Relaxed structures from a DFT study of gaseous SiHBr2; name: dibromosilyl radical

They can include metastable forms and fragments. An ion may have rearranged or come apart. Learned potentials proposed many of the starting structures.

The neutral form of SiHBr2 (2 Br, 1 H and 1 Si atoms, doublet), relaxed in ωB97X-D3(BJ):
4
pbc="F F F"
Si -0.348 -0.116 -0.384
H 0.738 -0.911 -1.011
Br 0.339 1.973 -0.227
Br -0.729 -0.947 1.622

The cation of SiHBr2 (2 Br, 1 H and 1 Si atoms, charge +1, singlet), relaxed in ωB97X-D3(BJ):
4
pbc="F F F"
Si 0.076 -0.083 -0.094
H 0.843 -0.915 -1.024
Br 0.062 1.997 -0.352
Br -0.981 -0.999 1.469

The anion of SiHBr2 (2 Br, 1 H and 1 Si atoms, charge -1, singlet), relaxed in ωB97X-D3(BJ):
4
pbc="F F F"
Si 0.773 -0.126 0.304
H 0.539 -0.805 -1.039
Br -0.076 1.954 -0.486
Br -1.235 -1.023 1.221
